Relaxed structures: amorphous SiO2/HfO2 with an oxide layer of 75% Cs and 25% Rb

Each slab has the added oxide between SiO2 below and HfO2 above. Learned potentials melted, quenched and relaxed it. DFT then relaxed only its middle, for up to 12 steps.

A slab (Cs6Hf24O100Rb2Si24), relaxed in r2SCAN:
156
Lattice="10.5 0 0 0 10.5 0 0 0 30" pbc="T T F"
O 6.726 3.791 5.031
O 4.233 2.712 5.101
O 1.91 1.123 5.49
O 9.252 4.657 5.527
Si 5.255 3.833 5.716
O 4.84 5.424 5.695
O 0.233 6.815 5.844
O 0.331 9.541 5.866
Si 3.357 1.663 6.017
Si 7.985 3.82 6.059
O 4.16 0.255 6.245
O 8.543 8.26 6.319
O 8.288 2.269 6.377
Si 10.364 5.351 6.482
Si 10.164 8.204 6.479
Si 1.011 0.326 6.592
O 1.026 4.237 6.625
O 6.202 9.382 6.719
O 4.175 7.852 6.851
Si 4.406 6.244 7.06
Si 4.647 9.438 7.098
O 10.489 1.35 7.297
O 2.946 2.609 7.298
O 5.408 3.419 7.313
O 7.623 4.59 7.449
Si 7.622 9.087 7.372
O 3.037 5.492 7.451
Si 8.918 1.454 7.616
Si 2.288 4.052 7.626
O 8.337 10.475 7.709
O 1.908 10.267 7.816
O 9.9 5.67 8.014
O 10.433 8.205 8.093
Si 6.268 4.406 8.302
O 5.475 5.844 8.269
O 4.267 9.809 8.639
O 7.386 8.302 8.758
O 8.599 2.178 9.013
Si 10.288 6.881 9.02
Si 2.795 10.169 9.129
O 1.872 4.032 9.213
O 1.25 6.551 9.663
O 6.213 3.841 9.763
O 9.35 7.292 10.232
Si 7.77 7.677 10.221
Si 1.992 5.256 10.354
Si 7.972 2.007 10.543
O 7.191 6.179 10.544
O 2.356 10.432 10.557
O 6.638 1.047 10.66
O 3.545 5.49 10.673
Si 6.83 4.66 11.06
Rb 0.816 2.097 11.244
O 7.538 8.91 11.204
O 8.009 3.5 11.29
O 8.845 0.884 11.409
O 1.191 4.915 11.717
Si 7.414 10.454 11.765
O 5.688 4.827 12.135
Si 4.257 5.696 12.215
Rb 1.689 8.202 12.454
O 4.311 7.215 12.553
Cs 4.516 1.885 12.825
O 3.351 4.7 13.137
O 6.918 10.466 13.223
Si 1.723 4.585 13.341
O 1.318 3.095 13.653
O 6.49 2.861 14.266
O 1.223 5.773 14.318
Cs 9.137 1.891 14.511
O 1.873 8.231 15.045
Cs 4.747 8.807 14.971
O 5.301 4.96 15.424
Si 6.496 3.837 15.487
Si 1.69 6.772 15.647
O 8.008 4.495 15.76
Cs 8.435 7.429 16.009
O 3.132 6.114 16.118
Cs 2.975 2.679 16.323
Si 4.577 5.683 16.709
O 0.615 6.613 16.821
O 6.336 3.134 16.958
O 5.51 6.942 17.103
Cs 0.42 10.324 17.407
O 10.024 2.753 17.489
Hf 8.353 3.767 17.618
O 4.437 4.741 18.031
O 9.48 8.178 18.552
O 9.555 5.062 18.687
O 4.733 1.544 18.806
O 1.875 1.956 18.826
O 7.533 2.18 18.813
O 1.763 8.39 18.831
O 1.703 5.084 18.943
O 7.015 5.098 18.86
Hf 0.485 6.895 18.934
O 4.466 8.743 19.026
O 6.968 8.816 18.963
Hf 5.709 3.367 19.103
Hf 5.798 7.113 19.134
Hf 0.57 3.451 19.163
Hf 5.587 10.354 19.461
O 9.401 10.486 20.181
O 4.341 6.583 20.34
Hf 8.573 8.633 20.257
Hf 3.017 1.642 20.44
O 4.183 3.468 20.433
Hf 2.863 8.748 20.42
O 9.539 3.314 20.506
Hf 2.998 5.146 20.514
Hf 8.363 5.216 20.491
Hf 8.399 1.623 20.552
O 9.621 6.82 20.641
O 7.062 6.918 20.804
O 4.211 10.458 20.827
O 6.914 0.117 20.925
O 6.9 3.47 20.918
O 1.771 6.91 20.902
O 1.767 10.43 20.901
O 1.694 3.388 20.963
O 2.871 1.689 22.575
O 8.121 1.691 22.574
O 2.869 5.179 22.576
O 8.12 5.181 22.576
O 2.867 8.68 22.572
O 8.117 8.685 22.571
O 0.342 1.683 22.769
O 5.593 1.681 22.775
O 0.341 5.182 22.772
O 5.591 5.179 22.775
O 0.34 8.683 22.763
O 5.589 8.677 22.769
Hf 1.458 3.432 23.059
Hf 6.708 3.431 23.062
Hf 1.454 6.932 23.055
Hf 6.703 6.929 23.058
Hf 1.455 10.433 23.054
Hf 6.703 10.429 23.056
Hf 4.119 1.679 24.162
Hf 9.369 1.681 24.158
Hf 4.117 5.176 24.163
Hf 9.369 5.182 24.161
Hf 4.116 8.675 24.159
Hf 9.368 8.681 24.154
O 2.824 3.432 24.537
O 8.075 3.434 24.538
O 2.82 6.928 24.531
O 8.073 6.936 24.529
O 2.821 10.433 24.528
O 8.072 10.435 24.528
O 0.017 3.43 24.582
O 5.267 3.427 24.588
O 0.013 6.935 24.58
O 5.262 6.929 24.586
O 0.013 10.429 24.579
O 5.261 10.424 24.581

A slab (Cs6Hf24O100Rb2Si24), relaxed in r2SCAN:
156
Lattice="10.5 0 0 0 10.5 0 0 0 31" pbc="T T F"
O 2.177 1.953 5.355
O 4.917 3.121 5.617
O 10.025 1.533 5.773
O 7.594 2.522 5.869
O 1.139 9.95 5.875
O 7.888 10.375 6.002
Si 1.027 1.058 6.133
Si 3.613 2.255 6.128
O 4.228 0.771 6.302
Si 8.544 1.323 6.418
O 7.317 7.693 6.399
Si 6.32 3.353 6.454
O 6.665 4.953 6.461
O 0.892 7.412 6.614
O 9.104 5.886 6.734
O 3.289 8.769 6.753
Si 1.653 8.799 6.922
O 0.946 4.78 6.956
Si 7.544 6.204 7.042
Si 7.343 9.203 7.002
Si 0.102 6.146 7.263
Si 4.272 9.977 7.271
O 3.107 3.1 7.428
O 5.803 9.532 7.394
O 1.308 1.248 7.739
O 6.145 2.661 7.932
Si 2.081 4.221 7.963
O 8.712 1.345 8.062
O 3.034 5.487 8.319
O 8.376 9.32 8.282
O 1.35 9.315 8.464
O 7.179 6.339 8.62
O 3.615 0.023 8.656
Si 2.012 0.276 8.85
O 10.498 6.438 8.843
O 5.159 4.519 9.033
Si 8.544 0.18 9.186
Si 5.731 3.08 9.442
O 1.476 3.764 9.391
Si 4.056 5.555 9.529
O 4.862 6.951 9.745
Si 6.431 6.536 10.042
O 7.324 0.595 10.17
O 1.908 0.894 10.291
O 7.113 2.995 10.325
O 8.998 4.757 10.263
Si 10.037 6.002 10.327
O 9.793 10.48 10.26
O 4.626 2.374 10.405
Si 1.847 4.391 10.851
O 3.28 5.146 10.874
Rb 5.068 9.657 10.898
O 6.444 5.222 10.966
O 9.447 7.309 11.048
O 6.987 7.659 11.078
O 0.798 5.536 11.237
Si 7.827 4.392 11.386
Si 7.449 1.679 11.561
Si 1.946 1.56 11.762
Si 9.889 0.051 11.929
O 1.801 3.167 11.867
Si 4.675 2.279 12.125
Si 8.212 7.159 12.105
O 6.021 1.34 12.298
O 8.075 3.079 12.347
O 8.486 0.674 12.389
O 0.608 1.018 12.428
O 3.399 1.196 12.381
O 8.205 5.591 12.537
O 10.229 9.23 12.751
O 4.666 3.556 12.988
Cs 2.425 8.225 13.183
O 8.113 8.053 13.427
O 0.012 7.015 14.102
Si 9.658 8.335 14.078
Cs 10.279 3.957 14.455
Cs 6.375 5.169 14.909
Rb 7.663 0.739 15.228
O 9.465 9.197 15.396
O 1.959 9.514 15.613
O 10.129 1.424 16.001
Cs 3.187 2.443 16.281
Cs 1.625 6.688 16.522
Hf 0.454 10.123 16.604
Cs 4.869 9 16.677
O 5.417 4.065 17.223
O 8.326 3.786 17.287
O 0.846 3.876 17.399
Hf 10.073 2.355 17.836
O 1.282 1.047 17.861
O 5.277 1.203 17.862
O 8.236 1.258 17.96
Hf 6.648 2.664 18.144
O 3.832 7.008 18.43
O 0.163 9.152 18.42
O 6.869 6.679 18.509
O 10.241 6.269 18.626
Hf 8.391 5.231 18.806
Hf 4.88 5.283 18.787
O 3.15 4.391 19.007
O 3.299 9.671 19.057
O 6.661 9.64 19.158
Hf 1.181 4.668 19.259
O 9.848 3.781 19.549
O 6.706 4.203 19.477
Hf 1.602 0.255 19.715
Hf 4.913 0.317 19.719
Hf 8.287 0.289 19.767
O 10.175 1.272 19.775
O 3.187 1.576 19.97
O 6.691 1.673 20.004
Hf 10.356 7.761 20.106
Hf 6.77 7.829 20.244
Hf 3.34 7.874 20.24
O 8.66 8.853 20.427
O 1.529 6.304 20.476
O 5.024 6.3 20.571
O 8.463 6.277 20.564
O 1.48 8.875 20.645
O 4.999 8.878 20.75
O 1.445 3.687 21.194
O 4.914 3.64 21.447
O 8.434 3.581 21.633
O 1.397 1.137 21.672
O 4.943 1.105 21.679
O 8.48 1.07 21.662
Hf 3.218 2.595 21.812
Hf 10.163 2.61 21.789
Hf 6.664 2.703 21.913
O 3.198 7.109 22.278
O 6.7 7.109 22.273
O 10.212 7.105 22.277
Hf 1.47 5.572 22.477
Hf 4.97 5.575 22.475
Hf 8.475 5.573 22.475
O 6.708 9.681 22.943
O 3.219 4.586 22.974
O 6.72 4.589 22.972
O 10.219 4.582 22.982
O 3.203 9.68 22.955
O 10.203 9.676 22.958
Hf 1.449 0.278 23.502
Hf 4.95 0.281 23.492
Hf 8.451 0.28 23.503
O 3.209 1.616 23.657
O 6.707 1.616 23.659
O 10.21 1.612 23.675
Hf 3.206 8.012 24.084
Hf 6.707 8.017 24.078
Hf 10.209 8.008 24.085
O 1.46 6.758 24.222
O 4.959 6.761 24.216
O 8.46 6.763 24.213
O 1.455 9.198 24.803
O 4.962 9.203 24.795
O 8.449 9.201 24.804

A slab (Cs6Hf24O100Rb2Si24), relaxed in r2SCAN:
156
Lattice="10.5 0 0 0 10.5 0 0 0 30" pbc="T T F"
O 7.251 0.693 5.172
O 0.292 7.362 5.202
O 4.544 0.043 5.255
O 1.915 9.595 5.327
O 9.718 9.804 5.287
O 3.735 7.748 5.397
O 5.562 2.706 5.645
O 0.119 4.393 5.62
Si 5.759 1.071 5.809
Si 0.486 8.895 5.772
Si 3.477 9.357 5.777
Si 8.717 0.44 5.903
O 9.642 1.796 5.902
O 4.323 5.068 5.902
Si 0.344 5.976 6.099
Si 3.5 6.407 6.359
Si 5.507 4.121 6.517
Si 10.071 3.192 6.614
O 6.832 5.11 6.649
O 1.92 6.02 6.576
O 9.479 6.137 7.028
O 5.866 0.78 7.405
O 8.721 3.647 7.379
O 0.529 8.757 7.406
O 3.595 9.379 7.406
O 8.28 10.356 7.375
Si 8.234 5.179 7.516
O 0.654 3.058 7.83
O 4.152 6.838 7.786
O 6.113 8.684 7.791
O 5.189 3.599 8.025
Si 6.819 10.139 8.058
Si 4.563 8.34 8.21
O 0.574 0.648 8.402
O 2.862 2.195 8.68
Si 0.458 9.596 8.778
Si 1.224 2.067 8.964
O 8.052 5.627 9.018
Si 4.145 3.036 9.168
O 6.975 10.225 9.648
O 1.786 9.255 9.702
O 4.407 8.535 9.8
O 9.752 9.2 9.769
O 3.645 4.336 10.026
O 5.019 2.141 10.222
Rb 7.966 2.574 10.153
Rb 0.457 5.522 10.274
O 5.864 5.73 10.266
O 0.673 2.51 10.363
Si 7.434 6.195 10.445
O 7.441 7.827 10.425
Si 4.574 5.21 11.036
O 3.08 0.642 11.132
Si 6.859 9.32 11.097
Si 2.074 9.871 11.179
Si 4.263 8.045 11.341
Si 9.772 9.072 11.426
Si 4.614 1.154 11.477
O 3.703 6.523 11.453
O 8.176 5.377 11.571
O 5.829 0.14 11.71
O 8.3 9.7 11.916
O 0.596 10.123 11.852
O 5.698 8.297 12.024
O 2.99 8.815 12.038
O 10.142 7.69 12.073
O 4.975 4.434 12.392
O 4.421 1.956 12.889
Cs 0.203 2.408 12.989
O 2.476 3.897 13.212
Si 3.986 3.484 13.312
Cs 1.727 6.719 13.778
Cs 7.793 6.915 13.891
O 4.579 3.568 14.852
Cs 5.113 0.023 16.134
O 2.726 5.088 16.108
Si 4.225 4.463 16.151
O 5.338 5.69 16.158
Cs 0.24 10.14 16.406
O 6.833 7.757 17.055
Si 5.435 6.964 17.178
O 0.424 7.179 17.178
O 4.085 7.847 17.162
Cs 7.447 3.27 17.374
O 4.452 3.548 17.447
Hf 1.279 5.419 17.404
O 10.436 3.95 17.451
O 9.374 1.486 18.716
O 9.09 9.206 18.679
O 5.264 1.353 18.832
O 2.042 1.466 18.807
O 5.474 6.404 18.756
O 2.103 4.04 18.872
O 1.979 9.159 18.857
O 2.076 6.57 18.978
O 8.992 6.657 19.014
Hf 0.383 2.729 19.073
Hf 7.421 8.107 19.095
O 5.538 9.067 19.067
Hf 3.754 2.632 19.151
Hf 0.227 7.986 19.177
Hf 3.71 8.125 19.244
O 7.293 4.38 20.142
Hf 1.979 0.126 20.45
Hf 5.628 0.195 20.43
Hf 9.007 0.321 20.358
O 4.02 4.241 20.441
O 0.109 4.296 20.378
Hf 2.125 5.328 20.522
Hf 5.654 5.422 20.518
Hf 8.946 5.431 20.538
O 7.412 9.548 20.536
O 0.215 9.569 20.605
O 3.729 9.587 20.673
O 7.298 1.483 20.936
O 0.348 1.624 20.902
O 3.697 1.603 20.934
O 0.348 6.799 20.9
O 3.782 6.786 20.883
O 7.21 6.874 20.898
O 2.037 0.431 22.566
O 5.534 0.427 22.568
O 9.033 0.43 22.565
O 2.036 5.68 22.569
O 5.535 5.678 22.567
O 9.033 5.681 22.57
O 2.036 2.957 22.762
O 5.534 2.954 22.762
O 9.034 2.956 22.761
O 2.034 8.205 22.76
O 5.534 8.203 22.762
O 9.034 8.205 22.761
Hf 0.284 1.843 23.049
Hf 3.784 1.84 23.053
Hf 7.284 1.84 23.052
Hf 0.283 7.091 23.053
Hf 3.783 7.089 23.05
Hf 7.283 7.089 23.053
Hf 2.035 9.675 24.149
Hf 9.035 9.676 24.149
Hf 2.036 4.425 24.153
Hf 5.535 4.424 24.151
Hf 9.035 4.425 24.153
Hf 5.535 9.673 24.151
O 0.284 0.468 24.519
O 3.784 0.466 24.525
O 7.285 0.466 24.524
O 0.284 5.719 24.526
O 3.785 5.716 24.524
O 7.282 5.716 24.525
O 0.284 3.277 24.577
O 3.785 3.275 24.58
O 7.285 3.275 24.578
O 0.284 8.528 24.577
O 3.784 8.525 24.576
O 7.285 8.525 24.578

A slab (Cs6Hf24O100Rb2Si24), relaxed in r2SCAN:
156
Lattice="10.5 0 0 0 10.5 0 0 0 30" pbc="T T F"
O 6.674 5.241 5.101
O 9.338 4.465 5.241
O 5.724 2.921 5.345
O 8.583 6.984 5.33
O 5.652 0.36 5.474
O 0.932 2.723 5.617
O 3.814 4.537 5.556
O 0.122 8.522 5.572
O 7.84 9.416 5.568
Si 8.158 5.497 5.73
O 5.369 8.294 5.721
O 1.144 0.239 5.815
Si 5.435 4.437 5.799
O 3.397 1.702 5.908
O 3.029 6.829 5.937
Si 9.041 8.372 5.986
Si 5.002 1.686 6.091
Si 6.322 9.556 6.134
Si 0.051 3.935 6.195
Si 1.845 1.586 6.317
O 1.177 5.092 6.417
Si 1.333 9.261 6.419
Si 2.759 5.348 6.518
O 2.973 9.179 6.462
Si 4.019 7.942 6.552
O 5.596 4.886 7.361
O 8.157 5.403 7.358
O 5.412 1.902 7.636
O 9.838 3.473 7.59
O 8.956 8.503 7.608
O 6.14 9.698 7.752
O 1.737 1.59 7.937
O 4.577 7.365 7.989
O 0.969 8.95 7.976
O 3.217 5.222 8.101
Si 8.679 4.283 8.408
Si 4.744 5.787 8.414
Si 9.995 9.21 8.621
O 9.903 0.354 8.67
O 7.448 3.324 8.866
Si 6.212 2.286 9
Si 0.833 1.12 9.229
Si 6.624 9.843 9.298
O 6.853 0.914 9.545
O 9.3 5.055 9.656
O 8.008 9.172 9.7
O 0.432 2.556 9.985
O 5.056 5.711 9.956
O 10.064 8.281 10.014
O 5.308 2.866 10.21
O 1.473 0.207 10.313
O 7.416 6.774 10.253
Cs 2.643 8.348 10.408
O 5.629 9.271 10.488
Si 8.591 7.884 10.742
O 1.113 5.049 10.921
Si 6.216 6.049 11.034
Si 9.953 5.32 11.097
Si 0.81 3.436 11.267
O 9.445 6.687 11.737
Cs 8.989 0.905 11.766
Si 5.746 3.171 11.779
O 6.469 4.677 11.819
Si 6.151 8.703 11.95
O 9.855 3.903 11.976
O 5.581 7.156 12.07
O 7.787 8.616 12.072
O 1.796 2.765 12.316
O 6.642 2.151 12.549
O 4.295 3.403 12.551
O 3.564 0.794 12.715
Si 3.18 2.323 13.073
O 5.546 9.541 13.166
Cs 2.943 6.028 13.286
Si 4.081 10.089 13.726
O 3.015 8.927 13.88
O 2.945 2.517 14.652
Rb 0.508 9.766 15.023
O 4.489 0.345 15.114
Cs 6.621 2.498 15.327
Hf 3.085 1.275 16.307
O 1.087 1.638 16.642
Rb 6.14 9.267 16.736
O 9.497 9.309 17.189
Cs 10.017 6.414 17.323
O 4.122 2.439 17.441
O 3.336 10.038 17.386
Cs 3.878 5.951 17.733
Hf 0.407 2.35 18.347
O 9.392 3.725 18.555
O 7.348 0.423 18.729
O 1.878 3.669 18.726
Hf 8.95 9.659 18.941
O 7.972 7.821 19.001
O 2.07 7.892 19.078
O 2.025 0.971 19.26
Hf 3.42 9.497 19.256
O 9.941 0.935 19.399
Hf 3.772 2.335 19.41
O 5.12 8.483 19.398
O 5.779 2.798 19.9
O 5.693 5.981 19.872
O 4.683 0.564 19.955
O 3.853 4.269 20.098
Hf 6.639 0.93 20.428
O 0.185 5.705 20.368
Hf 6.674 7.674 20.381
Hf 9.185 4.171 20.493
O 10.401 9.239 20.472
Hf 1.847 4.326 20.64
Hf 1.139 7.613 20.745
O 0.263 2.897 20.751
Hf 0.848 0.624 20.859
Hf 5.665 4.443 20.978
O 7.911 2.62 21.146
O 7.817 5.72 21.144
O 2.347 9.539 21.146
O 7.435 9.582 21.092
O 2.644 2.431 21.225
O 2.554 6.155 21.236
O 4.236 0.758 22.767
O 9.487 0.767 22.771
O 4.23 4.261 22.762
O 9.481 4.276 22.768
O 4.237 7.757 22.77
O 9.489 7.781 22.779
O 1.706 0.765 22.964
O 6.957 0.765 22.967
O 1.701 4.264 22.955
O 6.953 4.271 22.962
O 1.707 7.767 22.967
O 6.959 7.77 22.974
Hf 2.817 2.515 23.244
Hf 8.066 2.52 23.248
Hf 2.821 6.014 23.245
Hf 8.071 6.02 23.258
Hf 2.822 9.515 23.25
Hf 8.075 9.52 23.262
Hf 5.479 4.264 24.35
Hf 0.233 0.768 24.356
Hf 5.482 0.763 24.355
Hf 0.233 4.268 24.352
Hf 0.239 7.77 24.362
Hf 5.484 7.762 24.358
O 4.182 2.515 24.721
O 9.433 2.527 24.722
O 4.186 6.007 24.724
O 9.44 6.024 24.732
O 4.187 9.511 24.728
O 9.438 9.528 24.742
O 1.377 2.519 24.774
O 6.624 2.516 24.773
O 1.383 6.014 24.773
O 6.629 6.013 24.783
O 1.382 9.52 24.779
O 6.628 9.516 24.785

A slab (Cs6Hf24O100Rb2Si24), relaxed in r2SCAN:
156
Lattice="10.5 0 0 0 10.5 0 0 0 30" pbc="T T F"
O 9.456 5.36 5.202
O 6.75 5.894 5.223
O 4.896 7.964 5.198
O 4.37 0.25 5.498
O 0.571 7.324 5.498
O 1.628 4.806 5.584
O 2.514 9.02 5.599
O 4.18 5.397 5.656
Si 5.356 6.507 5.817
O 3.513 2.834 5.943
Si 0.357 5.767 5.937
Si 4.083 9.208 5.922
O 6.089 2.103 5.965
Si 8.049 5.33 6.029
O 0.042 10.028 5.952
Si 1.043 8.726 6.159
Si 4.574 1.642 6.316
Si 3.06 4.377 6.257
O 7.927 3.803 6.537
O 8.487 1.21 6.734
Si 7.349 2.369 6.946
Si 9.803 0.37 7.156
O 8.207 6.273 7.349
O 5.62 6.753 7.4
O 4.476 9.098 7.503
O 0.142 5.611 7.558
O 1.114 8.47 7.751
O 4.504 1.344 7.921
O 0.369 1.413 7.861
O 2.906 4.525 7.88
Si 4.758 7.742 8.337
O 9.441 9.755 8.285
O 6.78 2.412 8.482
Si 9.351 6.058 8.463
O 3.315 7.041 8.503
Si 0.017 8.71 8.909
Si 5.36 1.963 9.109
Si 2.884 5.62 9.121
O 9.591 7.444 9.22
Si 0.7 1.777 9.454
O 2.301 1.804 9.613
O 10.4 3.157 9.573
O 8.821 5.048 9.637
O 5.431 8.082 9.791
O 4.523 3.076 9.931
O 1.473 5.656 9.936
O 5.64 0.738 10.108
O 0.815 9.043 10.211
O 3.932 5.648 10.399
Rb 8.053 10.204 10.368
Si 9.435 3.902 10.623
O 0.172 0.936 10.754
Si 3.161 2.593 10.752
O 8.328 2.933 11.335
O 2.224 3.691 11.396
Si 5.799 8.211 11.423
O 2.784 8.027 11.473
Si 1.268 5.295 11.56
Si 1.184 8.329 11.617
Si 5.249 0.682 11.683
Si 3.565 6.602 11.691
O 10.34 4.524 11.829
O 7.316 8.106 11.766
O 3.857 1.535 11.851
O 0.499 6.909 11.947
O 5.126 9.618 12.012
O 4.994 7.03 12.281
Si 0.228 0.661 12.408
O 6.506 1.334 12.469
O 2.548 5.728 12.614
O 0.676 9.538 12.614
O 9.068 0.727 12.713
Si 8.005 2.016 12.714
O 1.022 1.569 13.392
Cs 7.276 5.464 13.444
Rb 8.894 8.584 13.87
O 7.999 2.833 14.036
Cs 3.273 3.198 14.238
Cs 9.922 2.666 15.95
O 5.911 5 16.156
O 7.802 7.606 16.246
O 4.673 2.171 16.471
Cs 6.672 0.06 16.585
Cs 2.687 10.341 16.609
Hf 6.382 6.515 17.288
Cs 2.384 5.651 17.396
O 9.837 9.833 17.388
Hf 5.606 3.427 17.511
O 4.931 7.75 17.839
Hf 9.046 8.035 17.789
O 7.438 2.869 17.981
O 8.017 6.017 18.334
O 0.309 7.265 18.427
O 0.848 2.141 18.633
O 5.019 5.214 18.564
O 7.581 8.519 18.977
O 4.168 10.042 19.022
Hf 10.426 0.341 19.096
O 8.296 0.678 19.106
O 1.491 9.667 19.27
O 4.748 2.727 19.352
Hf 4.699 8.152 19.794
Hf 8.032 2.593 19.88
O 9.464 4.117 20.045
O 2.639 4.373 20.156
Hf 0.872 8.042 20.179
Hf 4.507 0.913 20.297
Hf 1.112 3.099 20.334
Hf 8.152 5.665 20.286
Hf 4.702 4.563 20.377
O 9.757 9.375 20.43
O 6.762 4.094 20.48
Hf 7.742 9.872 20.489
O 2.877 7.453 20.56
O 6.032 6.654 20.673
O 6.497 1.412 20.809
O 2.663 1.707 20.827
O 9.885 1.723 20.785
O 9.698 6.835 20.844
O 5.833 9.433 20.78
O 1.003 0.259 22.418
O 4.513 0.259 22.419
O 8.004 0.257 22.422
O 1.003 5.509 22.418
O 4.51 5.51 22.42
O 8.004 5.506 22.422
O 1.002 2.783 22.611
O 4.505 2.784 22.612
O 8.002 2.782 22.618
O 1.005 8.034 22.61
O 4.507 8.034 22.614
O 8.005 8.033 22.616
Hf 2.755 1.67 22.902
Hf 6.254 1.667 22.907
Hf 9.752 1.667 22.904
Hf 2.755 6.92 22.902
Hf 6.256 6.917 22.906
Hf 9.754 6.918 22.904
Hf 1.004 4.254 24
Hf 4.505 4.253 24.002
Hf 8.003 4.253 24.005
Hf 1.006 9.504 24
Hf 4.508 9.504 24.003
Hf 8.007 9.503 24.005
O 2.756 0.296 24.37
O 6.255 0.294 24.381
O 9.755 0.296 24.377
O 2.752 3.106 24.426
O 6.251 3.103 24.432
O 9.755 3.105 24.429
O 2.753 5.546 24.372
O 6.254 5.544 24.379
O 9.753 5.546 24.376
O 2.755 8.356 24.427
O 6.256 8.353 24.431
O 9.758 8.355 24.428

A slab (Cs6Hf24O100Rb2Si24), relaxed in r2SCAN:
156
Lattice="10.5 0 0 0 10.5 0 0 0 30" pbc="T T F"
O 3.771 7.743 5.138
O 9.585 5.311 5.241
O 9.933 0.17 5.416
O 9.465 2.635 5.364
O 1.26 6.575 5.415
O 5.697 9.625 5.418
O 1.648 9.165 5.516
O 7.476 1.032 5.779
Si 2.315 7.725 5.834
O 9.752 8.157 5.795
O 6.062 6.858 5.909
Si 5.131 8.196 5.925
Si 10.224 6.617 5.979
Si 9.016 1.282 6.132
O 4.958 1.707 6.115
Si 0.182 9.459 6.132
Si 6.038 0.501 6.241
Si 9.757 3.975 6.17
O 5.662 4.224 6.483
O 0.708 3.971 6.887
Si 4.71 3.021 7.053
O 3.136 3.356 7.081
Si 5.891 5.716 7.083
O 8.655 4.036 7.358
O 2.402 7.455 7.444
O 4.741 8.423 7.496
O 9.818 6.382 7.551
O 0.458 9.829 7.708
O 6.136 0.165 7.801
O 9.345 1.273 7.753
Si 1.774 3.389 7.952
O 4.539 5.926 7.975
O 7.151 5.95 8.072
Si 8.667 5.42 8.192
Si 3.788 7.325 8.251
O 1.317 1.88 8.383
Si 0.189 0.711 8.541
O 5.104 2.772 8.598
O 1.957 4.325 9.232
Si 5.702 10.439 9.342
O 4.081 10.218 9.627
O 9.2 5.463 9.747
O 3.481 7.664 9.765
O 6.43 9.092 9.881
O 10.374 7.986 10.004
O 0.003 0.206 10.062
Si 5.228 2.597 10.217
O 6.142 1.222 10.268
Si 10.099 6.504 10.641
Si 3.483 9.053 10.6
O 5.96 3.939 10.779
Si 2.184 4.756 10.779
O 5.965 6.642 10.805
Si 0.359 9.3 10.844
O 3.872 2.334 11.04
O 1.054 5.913 11.042
O 3.692 5.274 11.059
O 1.962 9.222 11.116
Si 6.096 8.198 11.205
Si 5.311 5.282 11.506
O 1.789 3.608 11.84
O 4.621 8.776 11.769
O 9.263 6.771 12.019
Rb 9.946 1.946 12.134
O 7.283 8.52 12.25
O 9.911 9.329 12.175
Si 2.846 2.373 12.4
O 1.919 1.094 12.545
Si 8.817 8.201 12.757
O 5.57 5.364 13.051
O 3.579 2.844 13.733
Cs 2.894 5.867 13.918
Cs 8.042 5.324 14.319
O 8.823 8.063 14.312
Rb 3.552 10.348 14.487
O 3.154 8.001 15.921
Cs 5.619 3.124 16.022
Cs 6.197 8.462 16.128
Cs 0.291 8.649 16.224
Cs 1.907 3.056 16.37
O 4.699 0.63 16.886
O 4.437 5.875 16.95
O 1.659 6.037 16.99
Si 3.105 6.842 16.999
O 3.172 7.243 18.634
O 6.631 1.803 18.748
O 6.578 4.554 18.67
O 9.936 4.564 18.671
O 6.635 9.797 18.685
Hf 4.72 0.526 18.782
O 10.022 1.785 18.764
O 2.849 1.873 18.803
O 6.593 7.049 18.796
O 9.908 7.058 18.777
O 10.015 9.819 18.765
O 2.837 9.863 18.757
O 2.995 4.67 18.889
Hf 1.146 5.711 19.035
Hf 4.853 5.725 19.049
Hf 8.256 0.484 19.21
Hf 8.251 5.735 19.227
Hf 1.229 0.5 19.292
Hf 6.49 3.114 20.269
Hf 3.033 3.197 20.313
Hf 9.989 3.156 20.278
Hf 6.488 8.441 20.275
Hf 10.001 8.396 20.31
Hf 3.027 8.473 20.29
O 4.761 9.531 20.373
O 1.184 4.26 20.505
O 4.826 4.291 20.511
O 8.252 4.278 20.597
O 1.294 7.012 20.641
O 8.263 9.535 20.614
O 4.758 1.792 20.663
O 4.739 7.015 20.711
O 1.228 9.54 20.679
O 8.272 1.749 20.773
O 1.214 1.775 20.819
O 8.274 7.01 20.794
O 3.001 2.911 22.423
O 6.507 2.91 22.416
O 10.005 2.911 22.419
O 3.006 8.162 22.433
O 6.508 8.163 22.433
O 10.009 8.165 22.434
O 3.005 0.384 22.62
O 6.506 0.383 22.619
O 10.006 0.384 22.627
O 3.007 5.636 22.62
O 6.507 5.636 22.616
O 10.006 5.638 22.621
Hf 1.255 1.502 22.909
Hf 4.756 1.5 22.903
Hf 8.255 1.499 22.905
Hf 1.257 6.754 22.915
Hf 4.757 6.753 22.914
Hf 8.256 6.754 22.913
Hf 3.005 4.165 24.007
Hf 6.506 4.163 24.001
Hf 10.004 4.163 24.005
Hf 3.006 9.418 24.015
Hf 6.505 9.417 24.016
Hf 10.006 9.416 24.02
O 1.257 0.066 24.441
O 4.755 0.067 24.437
O 8.252 0.065 24.441
O 1.252 2.871 24.38
O 4.757 2.872 24.372
O 8.254 2.869 24.374
O 1.255 5.311 24.435
O 4.757 5.312 24.434
O 8.253 5.31 24.434
O 1.258 8.123 24.39
O 4.756 8.124 24.387
O 8.257 8.121 24.389
